Relaxed surfaces of AlTaO4 (C2/m)

Miller indices refer to the conventional cell with roughly a = 12.1 Å, b = 3.8 Å, c = 6.4 Å, beta = 107.7°. A slab's termination, or an adsorbate's site, needn't be the most stable one. Unless it was free, the lattice is the bulk crystal's, which may come from another functional.

A (001) slab with CO added as an adsorbate (Al8CO33Ta8), relaxed in r2SCAN with the first 34 atoms held:
50
Lattice="1.8893 6.0655 0 -7.5571 0 0 0 0 25.5368" pbc="T T F"
O -3.779 0.048 6.138
O 0 0.048 6.138
O -3.779 3.857 6.26
O 0 3.857 6.26
O -5.668 2.302 6.395
O -1.889 2.302 6.395
Al -5.668 4.32 6.521
Al -1.889 4.32 6.521
Ta -3.779 1.805 6.769
Ta 0 1.805 6.769
O -5.668 4.392 8.309
O -1.889 4.392 8.309
O -3.779 1.676 8.567
O 0 1.676 8.567
Ta -5.668 4.251 10.103
Ta -1.889 4.251 10.103
O -3.779 3.759 10.284
O 0 3.759 10.284
Al -3.779 1.809 10.395
Al 0 1.809 10.395
O -5.668 2.174 10.639
O -1.889 2.174 10.639
O -5.668 6.052 10.682
O -1.889 6.052 10.682
O -3.779 1.929 12.398
O 0 1.929 12.398
O -5.668 4.117 12.355
O -1.889 4.117 12.355
Al -5.668 2.295 12.642
Al -1.889 2.295 12.642
O -5.668 0.345 12.753
O -1.889 0.345 12.753
Ta -5.668 5.918 12.934
Ta -1.889 5.918 12.934
O -5.666 2.426 14.452
O -1.891 2.443 14.463
O -5.669 5.795 14.74
O -1.889 5.771 14.725
Ta -5.667 2.283 16.243
Ta -1.892 2.308 16.257
Al -1.883 5.849 16.503
O -3.778 1.843 16.631
O -0.002 1.798 16.631
Al -5.679 5.858 16.567
O -5.629 0.247 16.766
O -1.927 0.26 16.765
O -5.683 4.034 16.871
O -1.878 4.059 16.911
C -5.641 5.881 18.81
O -5.601 5.75 19.926

A (001) slab with CO added as an adsorbate (Al8CO33Ta8), relaxed in r2SCAN with the first 34 atoms held:
50
Lattice="1.8893 6.0655 0 -7.5571 0 0 0 0 25.5368" pbc="T T F"
O -3.779 0.048 6.138
O 0 0.048 6.138
O -3.779 3.857 6.26
O 0 3.857 6.26
O -5.668 2.302 6.395
O -1.889 2.302 6.395
Al -5.668 4.32 6.521
Al -1.889 4.32 6.521
Ta -3.779 1.805 6.769
Ta 0 1.805 6.769
O -5.668 4.392 8.309
O -1.889 4.392 8.309
O -3.779 1.676 8.567
O 0 1.676 8.567
Ta -5.668 4.251 10.103
Ta -1.889 4.251 10.103
O -3.779 3.759 10.284
O 0 3.759 10.284
Al -3.779 1.809 10.395
Al 0 1.809 10.395
O -5.668 2.174 10.639
O -1.889 2.174 10.639
O -5.668 6.052 10.682
O -1.889 6.052 10.682
O -3.779 1.929 12.398
O 0 1.929 12.398
O -5.668 4.117 12.355
O -1.889 4.117 12.355
Al -5.668 2.295 12.642
Al -1.889 2.295 12.642
O -5.668 0.345 12.753
O -1.889 0.345 12.753
Ta -5.668 5.918 12.934
Ta -1.889 5.918 12.934
O -5.668 2.41 14.495
O -1.888 2.428 14.468
O -5.678 5.789 14.722
O -1.878 5.757 14.725
Ta -5.664 2.303 16.307
Ta -1.891 2.287 16.263
Al -1.891 5.828 16.503
Al -5.662 5.861 16.496
O -3.773 1.799 16.638
O -0.003 1.779 16.645
O -5.657 0.212 16.753
O -1.898 0.244 16.78
O -1.88 4.039 16.915
O -5.676 4.089 16.865
C -5.657 2.126 18.901
O -5.649 2.032 20.021

A (001) slab with CO added as an adsorbate (Al8CO33Ta8), relaxed in r2SCAN with the first 34 atoms held:
50
Lattice="1.8893 6.0655 0 -7.5571 0 0 0 0 25.5368" pbc="T T F"
O -3.779 0.048 6.138
O 0 0.048 6.138
O -3.779 3.857 6.26
O 0 3.857 6.26
O -5.668 2.302 6.395
O -1.889 2.302 6.395
Al -5.668 4.32 6.521
Al -1.889 4.32 6.521
Ta -3.779 1.805 6.769
Ta 0 1.805 6.769
O -5.668 4.392 8.309
O -1.889 4.392 8.309
O -3.779 1.676 8.567
O 0 1.676 8.567
Ta -5.668 4.251 10.103
Ta -1.889 4.251 10.103
O -3.779 3.759 10.284
O 0 3.759 10.284
Al -3.779 1.809 10.395
Al 0 1.809 10.395
O -5.668 2.174 10.639
O -1.889 2.174 10.639
O -5.668 6.052 10.682
O -1.889 6.052 10.682
O -3.779 1.929 12.398
O 0 1.929 12.398
O -5.668 4.117 12.355
O -1.889 4.117 12.355
Al -5.668 2.295 12.642
Al -1.889 2.295 12.642
O -5.668 0.345 12.753
O -1.889 0.345 12.753
Ta -5.668 5.918 12.934
Ta -1.889 5.918 12.934
O -5.666 2.43 14.468
O -1.891 2.431 14.469
O -5.668 5.778 14.729
O -1.889 5.775 14.727
Ta -5.668 2.298 16.265
Ta -1.89 2.299 16.267
Al -1.889 5.85 16.512
Al -5.668 5.853 16.519
O -3.779 1.806 16.641
O 0 1.8 16.636
O -5.665 0.247 16.772
O -1.893 0.248 16.772
O -5.67 4.055 16.899
O -1.888 4.057 16.902
O -5.679 5.944 19.459
C -5.701 5.043 20.136
